Relaxed surfaces of Pb2Tl2S3 (R-3m)

Miller indices refer to the conventional cell with roughly a = 4.2 Å, c = 37.6 Å. A slab's termination, or an adsorbate's site, needn't be the most stable one. Unless it was free, the lattice is the bulk crystal's, which may come from another functional.

A (0001) slab (2 Pb, 3 S and 2 Tl atoms), relaxed in r2SCAN+rVV10:
7
Lattice="4.207 0 0 -2.1035 3.6434 0 0 0 24.4796" pbc="T T F"
Tl 0 0 7.161
S 0 2.429 8.819
Pb 2.104 1.214 10.533
S 0 0 12.24
Pb 0 2.429 13.946
S 2.104 1.214 15.661
Tl 0 0 17.319

A (10-14) slab (8 Pb, 12 S and 8 Tl atoms), relaxed in r2SCAN+rVV10:
28
Lattice="4.207 0 0 0 13.5531 0 0 0 27.8208" pbc="T T F"
Tl 0 3.775 7.341
S 2.104 5.566 8.052
Pb 0 7.72 8.358
S 2.104 9.691 8.94
Pb 0 11.777 9.375
S 2.104 0.237 9.983
Tl 0 2.203 10.356
Tl 2.104 5.022 10.766
S 0 7.104 10.992
Pb 2.104 9.076 11.628
S 0 11.154 12.003
Pb 2.104 13.136 12.659
S 0 1.621 13.126
Tl 0 6.218 13.87
Tl 2.104 3.417 13.951
S 2.104 8.014 14.694
Pb 0 10.053 15.162
S 2.104 12.034 15.818
Pb 0 0.559 16.193
S 2.104 2.531 16.829
Tl 0 4.613 17.054
Tl 2.104 7.432 17.465
S 0 9.399 17.838
Pb 2.104 11.411 18.446
S 0 13.498 18.881
Pb 2.104 1.916 19.463
S 0 4.069 19.769
Tl 2.104 5.86 20.479

A (10-14) slab (12 Pb, 18 S and 12 Tl atoms), relaxed in r2SCAN+rVV10:
42
Lattice="4.207 0 0 0 13.5531 0 0 0 34.6234" pbc="T T F"
Tl 0 3.821 7.352
S 2.104 5.609 8.058
Pb 0 7.768 8.387
S 2.104 9.739 8.928
Pb 0 11.847 9.37
S 2.104 0.298 9.932
Tl 0 2.238 10.37
Tl 2.104 5.061 10.774
S 0 7.14 11.036
Pb 2.104 9.127 11.621
S 0 11.204 12.01
Pb 2.104 13.199 12.663
S 0 1.661 13.193
Tl 0 6.35 13.941
Tl 2.104 3.514 13.954
S 2.104 8.183 14.671
Pb 0 10.261 15.081
S 2.104 12.229 15.673
Pb 0 0.706 16.164
S 2.104 2.681 16.819
Tl 0 4.699 17.183
Tl 2.104 7.548 17.441
S 0 9.566 17.805
Pb 2.104 11.541 18.459
S 0 0.018 18.95
Pb 2.104 1.986 19.543
S 0 4.064 19.952
Tl 2.104 5.897 20.683
Tl 0 8.733 20.669
S 2.104 10.587 21.431
Pb 0 12.601 21.961
S 2.104 1.043 22.613
Pb 0 3.12 23.002
S 2.104 5.107 23.588
Tl 0 7.186 23.85
Tl 2.104 10.01 24.253
S 0 11.949 24.692
Pb 2.104 0.4 25.253
S 0 2.509 25.696
Pb 2.104 4.479 26.236
S 0 6.638 26.566
Tl 2.104 8.426 27.272

A (10-11) slab (8 Pb, 12 S and 8 Tl atoms), relaxed in r2SCAN+rVV10:
28
Lattice="4.207 0 0 -2.1035 12.7107 0 0 0 31.5924" pbc="T T F"
Tl 0 7.949 6.824
S 2.104 9.108 8.28
Pb 0 10.962 9.433
S 2.104 12.679 10.448
Tl 2.104 7.646 10.758
Pb 2.104 1.841 11.457
S 0 9.49 11.761
S 0 3.578 12.561
Pb 2.104 11.318 12.892
Tl 2.104 5.373 13.462
S 2.104 0.48 13.813
Tl 0 8.066 14.422
Pb 0 2.256 14.989
S 2.104 9.713 15.529
S 2.104 4.042 16.064
Pb 0 11.499 16.604
Tl 0 5.69 17.17
S 0 0.564 17.78
Tl 2.104 8.382 18.13
Pb 2.104 2.437 18.7
S 0 10.177 19.031
S 0 4.265 19.831
Pb 2.104 11.914 20.135
Tl 2.104 6.109 20.834
S 2.104 1.076 21.145
Pb 0 2.793 22.159
S 2.104 4.647 23.313
Tl 0 5.806 24.769

A (1 0 -1 10) slab (8 Pb, 12 S and 8 Tl atoms), relaxed in r2SCAN+rVV10 with the first 14 atoms held:
28
Lattice="4.207 0 0 0 17.5379 0 0 0 24.0145" pbc="T T F"
Tl 2.104 6.152 9.838
S 0 4.14 10.086
Pb 2.104 2.067 10.392
S 0 0 10.693
Pb 2.104 15.471 10.994
S 0 13.398 11.3
Tl 2.104 11.386 11.548
Tl 0 8.675 12.467
S 2.104 6.663 12.715
Pb 0 4.59 13.021
S 2.104 2.523 13.321
Pb 0 0.456 13.622
S 2.104 15.921 13.928
Tl 0 13.909 14.176
Tl 0 3.589 7.176
S 2.104 1.591 7.607
Pb 0 17.155 7.924
S 2.104 15.003 8.198
Pb 0 13.084 8.512
Tl 0 9.001 8.947
S 2.104 10.91 8.887
S 0 9.151 15.128
Tl 2.104 11.06 15.067
Pb 2.104 6.977 15.503
S 0 5.058 15.816
Pb 2.104 2.906 16.09
S 0 0.932 16.407
Tl 2.104 16.472 16.839

A (21-31) slab (16 Pb, 24 S and 16 Tl atoms), relaxed in r2SCAN+rVV10:
56
Lattice="11.1307 0 0 2.3851 12.6609 0 0 0 26.4407" pbc="T T F"
Tl 6.458 7.683 7.244
S 8.766 9.143 7.827
Pb 11.089 10.988 8.193
Tl 2.508 7.602 8.529
S 2.41 12.636 8.605
Pb 2.29 1.72 8.995
S 4.809 9.104 9.169
S 4.788 3.463 9.339
Pb 7.289 10.842 9.384
Tl 6.945 5.165 9.667
Tl 9.61 7.565 9.942
S 9.626 12.531 9.853
Pb 9.607 1.678 10.154
S 12.002 9.361 10.176
S 0.854 3.394 10.591
Pb 3.238 11.031 10.669
Tl 3.172 5.196 10.82
S 3.16 0.258 11.105
Tl 5.576 7.662 11.432
Pb 5.526 1.969 11.463
S 7.947 9.403 11.636
S 7.909 3.757 11.889
Pb 10.36 11.081 12.187
S 10.252 0.315 12.426
Tl 10.362 5.149 12.352
Tl 1.616 7.775 12.635
Pb 1.606 1.912 12.915
S 3.907 3.745 13.178
S 4.043 9.265 13.263
Pb 6.344 11.098 13.526
Tl 6.334 5.236 13.806
S 6.444 0.034 14.015
Tl 8.719 7.861 14.088
Pb 8.721 1.929 14.254
S 11.172 9.254 14.552
S 11.134 3.607 14.805
Tl 2.375 5.348 15.009
Pb 2.424 11.042 14.978
S 2.405 0.092 15.336
Tl 4.778 7.814 15.621
Pb 4.712 1.979 15.772
S 7.096 9.616 15.85
S 7.079 3.649 16.265
Pb 9.474 11.333 16.287
Tl 9.471 5.445 16.499
S 9.455 0.48 16.587
Tl 12.136 7.845 16.774
Pb 0.661 2.168 17.057
S 3.162 9.547 17.102
S 3.141 3.907 17.272
Pb 5.66 11.291 17.446
S 5.541 0.374 17.836
Tl 5.443 5.409 17.912
Pb 7.993 2.022 18.248
S 10.315 3.867 18.614
Tl 1.492 5.327 19.197

A (21-34) slab (16 Pb, 24 S and 16 Tl atoms), relaxed in r2SCAN+rVV10:
56
Lattice="11.1307 0 0 -1.5901 12.7851 0 0 0 25.2405" pbc="T T F"
Tl 3.231 7.044 7.286
S 5.539 8.561 7.704
Pb 7.953 10.456 7.815
S -0.845 12.173 8.05
Pb 3.113 1.18 8.243
S 5.481 2.927 8.424
Tl 7.788 4.492 8.396
Tl -0.618 7.209 8.458
S 1.613 8.817 8.911
Pb 4.17 10.379 9.168
S 6.472 12.135 9.28
Pb 10.375 1.223 9.399
S 1.641 2.987 9.632
Tl 3.957 4.83 9.787
Tl 6.455 7.234 9.919
S 8.814 8.997 9.971
Pb 0.048 10.809 10.277
S 2.307 12.719 10.528
Pb 6.306 1.654 10.681
S 8.634 3.54 10.978
Tl -0.05 4.97 11.027
Tl 2.335 7.566 11.37
S 4.881 9.117 11.574
S 11.031 0.171 11.829
Pb 7.215 10.988 11.811
Pb 2.379 1.802 12.1
S 4.774 3.515 12.193
Tl 7.093 5.237 12.616
Tl 9.603 7.746 12.624
S 0.792 9.468 13.047
Pb 3.187 11.181 13.14
S 7.255 0.027 13.412
Pb 9.481 1.995 13.43
S 0.685 3.866 13.667
Tl 3.231 5.417 13.87
Tl 5.615 8.013 14.213
S 8.062 9.443 14.262
Pb -0.74 11.329 14.559
S 3.259 0.264 14.713
Pb 5.517 2.173 14.963
S 7.882 3.986 15.27
Tl 10.241 5.749 15.322
Tl 1.608 8.153 15.453
S 3.924 9.996 15.608
Pb 6.321 11.76 15.841
S 10.224 0.848 15.961
Pb 1.396 2.604 16.072
S 3.952 4.165 16.329
Tl 6.183 5.774 16.782
Tl 8.908 8.491 16.844
S 0.084 10.056 16.817
Pb 2.453 11.803 16.997
S 6.41 0.809 17.191
Pb 8.744 2.527 17.426
S 0.027 4.422 17.536
Tl 2.334 5.939 17.954

A (21-37) slab (18 Pb, 27 S and 18 Tl atoms), relaxed in r2SCAN+rVV10:
63
Lattice="11.1307 0 0 -5.5653 13.0542 0 0 0 25.2909" pbc="T T F"
Tl 0.125 5.886 7.156
Tl 8.705 2.898 7.379
Pb 4.789 9.275 7.419
S 6.31 1.553 7.481
S 2.421 7.411 7.546
S -3.965 10.995 7.506
Pb -1.568 12.838 7.543
Tl 4.751 3.583 8.614
Pb 0.962 9.438 8.629
S 3.291 11.148 8.639
Pb -5.444 12.972 8.625
S 2.467 1.675 8.733
Tl 7.364 6.047 8.705
S -1.575 7.713 8.671
S 5.646 8.097 9.732
Pb -3.094 9.88 9.849
Pb 7.123 0.451 9.911
Tl 0.769 3.89 9.932
S -0.833 11.795 9.947
Tl 3.221 6.395 9.979
S 9.468 2.312 10.127
S -4.831 12.125 11.147
Tl -0.748 6.762 11.241
S 1.57 8.595 11.196
Pb 3.157 0.807 11.32
S 5.601 2.502 11.283
Pb 3.953 10.344 11.305
Tl 7.907 4.207 11.487
S 1.517 3.01 12.49
Tl 6.32 7.23 12.549
Pb 10.335 1.108 12.593
S 2.385 12.376 12.645
Tl 4.015 4.469 12.742
Pb 0 10.591 12.698
S -2.312 8.688 12.801
Tl 2.429 7.491 13.804
Pb 6.382 1.354 13.986
Tl -0.047 4.937 14.05
S 4.735 9.197 14.008
Pb -3.952 10.892 13.971
S 8.766 3.103 14.095
S -1.53 12.627 14.144
S 0.867 9.386 15.164
Tl 7.115 5.303 15.312
S 5.603 12.958 15.344
Pb 2.298 1.818 15.442
Tl -1.564 7.809 15.359
Pb 3.213 11.248 15.38
S 4.69 3.601 15.559
S 0.78 3.985 16.62
Tl 2.972 5.651 16.586
S -3.262 10.023 16.557
S 7.045 0.551 16.652
Pb 9.374 2.261 16.662
Tl 5.585 8.116 16.677
Pb -0.917 11.781 16.665
S 7.915 4.287 17.745
Pb -4.792 11.915 17.748
S 3.17 0.703 17.785
S 4.026 10.145 17.81
Pb 5.547 2.424 17.872
Tl 1.631 8.8 17.912
Tl -0.92 5.812 18.135

A (2 1 -3 10) slab (18 Pb, 27 S and 18 Tl atoms), relaxed in r2SCAN+rVV10:
63
Lattice="11.1307 0 0 1.5901 13.4595 0 0 0 25.6178" pbc="T T F"
Tl 11.021 4.544 7.239
S 8.68 3.096 7.471
Pb 6.432 1.279 7.679
S 5.55 12.898 7.885
S 11.907 9.359 8.145
Pb 3.263 11.195 8.096
Tl 9.671 7.768 8.235
Tl 7.116 5.192 8.409
S 4.872 3.248 8.647
Pb 2.509 1.559 8.751
S 1.699 13.177 8.943
Pb 10.503 11.48 9.124
Tl 5.608 8.322 9.23
S 7.967 9.772 9.281
Tl 3.14 5.603 9.53
Pb 9.525 2.22 9.992
S 0.689 4.079 10.003
S 7.14 0.49 10.187
Pb 6.466 12.09 10.341
Tl 1.635 8.569 10.663
S 4.021 10.364 10.663
Tl 10.279 6.164 11.128
S 7.962 4.428 11.156
Pb 5.543 2.707 11.334
S 3.104 0.989 11.359
Pb 2.364 12.665 11.706
S 11.129 10.83 11.763
Tl 8.679 9.17 12.014
S 3.943 4.983 12.229
Tl 6.312 6.566 12.188
Pb 1.562 3.182 12.569
S 10.336 1.409 12.809
Pb 9.568 13.095 13.048
Tl 4.819 9.711 13.43
S 7.188 11.294 13.389
Tl 2.451 7.107 13.604
Pb 8.767 3.612 13.912
S 11.132 5.447 13.855
Pb 3.997 0.111 14.283
S 6.436 1.829 14.258
Tl 11.983 10.113 14.49
S 3.169 11.849 14.462
S 7.11 5.913 14.955
Tl 9.495 7.708 14.954
Pb 4.664 4.187 15.277
S 2.4 2.328 15.431
Pb 11.146 0.598 15.626
S 10.441 12.199 15.615
Tl 7.991 10.674 16.088
S 3.164 6.506 16.337
Tl 5.523 7.955 16.388
Pb 0.628 4.798 16.494
S 9.431 3.101 16.674
Pb 7.032 1.258 16.866
S 6.258 13.03 16.971
Tl 4.014 11.085 17.209
Tl 1.46 8.509 17.383
Pb 7.868 5.082 17.522
S 10.355 6.918 17.473
S 5.581 3.38 17.732
Pb 3.109 1.539 17.939
S 2.451 13.181 18.147
Tl 11.24 11.733 18.379

A (2 1 -3 13) slab (36 Pb, 54 S and 36 Tl atoms), relaxed in r2SCAN+rVV10:
126
Lattice="14.191 0 0 3.7416 21.9447 0 0 0 25.6295" pbc="T T F"
S 14.04 0.01 7.446
Tl 6.938 7.095 7.376
Tl 8.707 17.877 7.506
Pb 12.909 2.414 7.75
S 11.512 5.415 8.002
S 5.796 9.589 7.979
Pb 14.682 13.835 7.987
S 7.558 20.353 8.037
Pb 2.369 0.887 8.072
S 13.447 16.168 8.104
Tl 10.337 7.813 8.216
Pb 4.554 12.102 8.304
Tl 12.161 18.736 8.339
S 0.981 3.69 8.511
S 2.886 14.768 8.63
Tl 8.273 10.756 8.688
Tl 10 21.663 8.654
Pb 13.964 6.279 8.774
Pb 15.913 17.417 8.995
S 5.01 2.343 9.125
S 12.702 9.136 9.12
Tl 11.704 11.722 9.123
S 6.808 13.315 9.162
S 14.43 19.991 9.212
Pb 3.773 4.848 9.293
Tl 9.681 0.652 9.366
Pb 5.621 16.04 9.514
Tl 7.579 3.534 9.727
S 2.476 7.701 9.776
S 6.339 6.198 10.035
Pb 15.334 10.097 10.02
S 4.326 18.575 9.97
Pb 17.204 21.15 9.958
Tl 9.398 14.483 10.086
S 8.261 17.078 10.267
S 12.118 1.906 10.413
Tl 10.823 4.572 10.546
Pb 5.031 8.756 10.479
S 13.975 12.982 10.544
Pb 6.893 19.788 10.594
S 1.858 0.472 10.753
S 3.742 11.492 10.824
Tl 12.698 15.602 10.779
Pb 0.555 3.045 11.235
Tl 8.775 7.358 11.163
Pb 2.42 14.099 11.38
Tl 10.67 18.367 11.377
S 13.439 5.788 11.495
S 7.716 10.015 11.467
S 9.555 20.995 11.494
S 15.284 16.768 11.636
Pb 4.477 1.662 11.728
Tl 12.144 8.415 11.794
Pb 6.279 12.62 11.845
S 3.167 4.364 11.864
S 5.048 15.311 12.036
Tl 14.013 19.443 12.018
Tl 10.121 11.223 12.305
Tl 8.208 0.279 12.415
Pb 1.838 6.926 12.368
S 7.041 2.884 12.544
Pb 3.647 17.998 12.617
S 14.716 9.638 12.657
Pb 5.707 5.41 13.012
S 8.829 13.77 12.972
S 16.504 20.523 13.086
Tl 11.595 1.183 13.215
Tl 13.424 12.185 13.325
Pb 7.516 16.482 13.261
Tl 9.532 3.964 13.612
S 4.306 8.096 13.593
Pb 3.075 10.787 13.784
Tl 11.401 14.992 13.835
S 6.187 19.043 13.765
Pb 4.877 21.745 13.901
S 8.261 6.64 13.993
S 13.99 2.412 14.136
S 10.106 17.62 14.135
Pb 6.934 9.308 14.249
S 15.829 13.393 14.163
Tl 12.875 5.04 14.252
Pb 8.799 20.362 14.395
Tl 14.77 16.049 14.467
S 5.612 11.915 14.806
S 3.754 0.991 14.877
Tl 10.846 7.805 14.85
Pb 2.461 3.62 15.035
S 9.57 10.426 15.086
Tl 12.722 18.836 15.083
Pb 4.323 14.651 15.151
S 11.427 21.501 15.216
S 1.093 6.33 15.363
Tl 14.147 8.924 15.544
Pb 8.211 13.31 15.609
S 3.015 17.209 15.595
Pb 6.341 2.258 15.672
S 5.028 4.833 15.659
S 6.878 15.707 15.853
Tl 15.966 19.874 15.902
Pb 3.732 7.367 16.115
Tl 10.122 0.811 16.263
Pb 5.581 18.559 16.337
S 9.115 3.416 16.418
S 2.546 10.093 16.467
Tl 11.841 11.685 16.507
S 10.843 14.271 16.51
S 4.344 21.065 16.505
Pb 7.632 5.991 16.635
Tl 15.272 12.651 16.942
Pb 9.581 17.129 16.856
Tl 13.545 1.744 16.976
S 6.468 8.64 16.999
S 8.373 19.718 17.118
Tl 11.384 4.671 17.291
Pb 4.8 11.305 17.325
Tl 13.208 15.595 17.414
S 10.098 7.239 17.526
Pb 3.243 0.575 17.558
S 1.796 3.055 17.592
Pb 8.863 9.573 17.643
S 12.033 17.992 17.628
S 3.558 13.818 17.651
Pb 10.636 20.994 17.879
Tl 14.838 5.53 18.123
S 5.764 1.453 18.184
Tl 16.607 16.312 18.254

A (12-32) slab (16 Pb, 24 S and 16 Tl atoms), relaxed in r2SCAN+rVV10 with the first 26 atoms held:
56
Lattice="11.1307 0 0 -4.7703 12.6858 0 0 0 27.5091" pbc="T T F"
Tl -2.385 7.171 11.33
S 0 2.933 11.483
S -2.385 12.188 11.694
S 0 8.757 11.906
Tl 2.385 4.518 12.058
Pb 4.77 1.164 12.275
Pb 2.385 10.426 12.487
Tl 4.77 7.071 12.704
S 7.155 2.833 12.857
S 4.77 12.088 13.068
S 7.155 8.657 13.279
Tl -1.59 4.419 13.432
Pb 0.795 1.064 13.649
Pb -1.59 10.326 13.86
Tl 0.795 6.972 14.077
S 3.18 2.733 14.23
S 0.795 11.988 14.441
S 3.18 8.557 14.653
Tl 5.565 4.319 14.805
Pb 7.95 0.965 15.022
Pb 5.565 10.226 15.234
Tl 7.95 6.872 15.451
S -0.795 2.634 15.603
S -3.18 11.889 15.815
S -0.795 8.458 16.026
Tl 1.59 4.219 16.179
Tl -1.539 7.909 6.963
S 0.797 9.015 7.926
Tl 5.671 7.329 8.557
Pb 3.197 10.717 8.562
S 5.558 12.373 9.107
S -3.172 8.831 9.153
Pb 1.525 1.373 9.818
Pb -0.621 10.442 9.753
Tl 1.582 7.105 9.863
S 3.942 3.003 10.313
S 1.688 12.118 10.28
S 3.978 8.818 10.424
Tl 6.173 4.519 10.747
Pb 8.885 1.102 10.934
Pb 6.447 10.484 10.974
Pb 3.889 0.906 16.535
Pb 1.451 10.289 16.575
Tl 4.163 6.871 16.762
S 6.357 2.572 17.086
S 6.393 8.387 17.196
S 3.878 11.958 17.229
Tl 8.754 4.285 17.646
Pb -2.32 10.017 17.691
Pb -0.174 0.948 17.756
S 2.377 2.559 18.356
S 0.007 11.703 18.402
Pb 7.138 0.673 18.947
Tl 4.665 4.061 18.952
S 9.538 2.375 19.583
Tl 0.744 3.481 20.546

A (2 1 -3 13) slab (18 Pb, 27 S and 18 Tl atoms), relaxed in r2SCAN+rVV10 with the first 25 atoms held:
63
Lattice="11.1307 0 0 -2.3851 13.9891 0 0 0 26.1841" pbc="T T F"
Tl -0.795 6.311 10.946
S 7.95 4.648 11.224
S 0 11.104 11.224
Pb 5.565 2.908 11.537
Tl 8.746 9.44 11.501
S 3.18 1.175 11.847
Tl 6.36 6.899 12.192
Pb -1.59 13.431 12.156
S 3.975 5.235 12.469
S 7.155 11.691 12.469
Tl 4.77 10.027 12.747
Pb 1.59 3.496 12.782
S 10.336 1.762 13.092
Pb 7.95 0.029 13.402
Tl 2.385 7.486 13.437
S 0 5.823 13.715
S 3.18 12.278 13.715
Pb 8.746 4.083 14.028
Tl 0.795 10.615 13.992
S 6.36 2.35 14.338
Pb 3.975 0.616 14.647
Tl 9.541 8.074 14.683
S 7.155 6.41 14.96
S -0.795 12.866 14.96
Tl 7.95 11.202 15.238
Tl 0.257 3.293 7.23
S 8.717 2.908 7.629
Pb 6.439 1.239 7.956
S 1.576 13.39 8.26
Tl 7.238 5.173 8.372
Pb -0.729 11.766 8.598
S 4.903 3.318 8.751
S 7.94 9.95 8.871
Tl 5.698 8.361 8.985
Pb 2.618 1.567 9.151
S -2.272 13.828 9.347
Tl 3.226 5.622 9.663
Pb 6.56 12.122 9.734
S 0.774 4.084 10.057
S 4.021 10.416 10.158
Pb 9.519 2.376 10.295
Tl 1.695 8.851 10.343
S 7.123 0.638 10.533
Pb 2.49 12.792 10.827
Pb 4.665 4.722 15.357
S 2.418 2.887 15.651
Tl 5.461 8.663 15.841
Pb 0.021 1.149 15.889
S 3.134 7.098 16.026
S 6.381 13.43 16.127
Pb 0.596 5.391 16.45
Tl 3.929 11.891 16.521
S 9.427 3.686 16.837
Pb 6.922 1.957 17.033
Tl 1.458 9.153 17.199
S -0.784 7.564 17.313
S 4.638 0.206 17.433
Pb 7.884 5.748 17.586
Tl -0.083 12.34 17.812
S 5.579 4.123 17.924
Pb 3.101 2.286 18.228
S 0.824 0.616 18.555
Tl 9.283 0.231 18.954
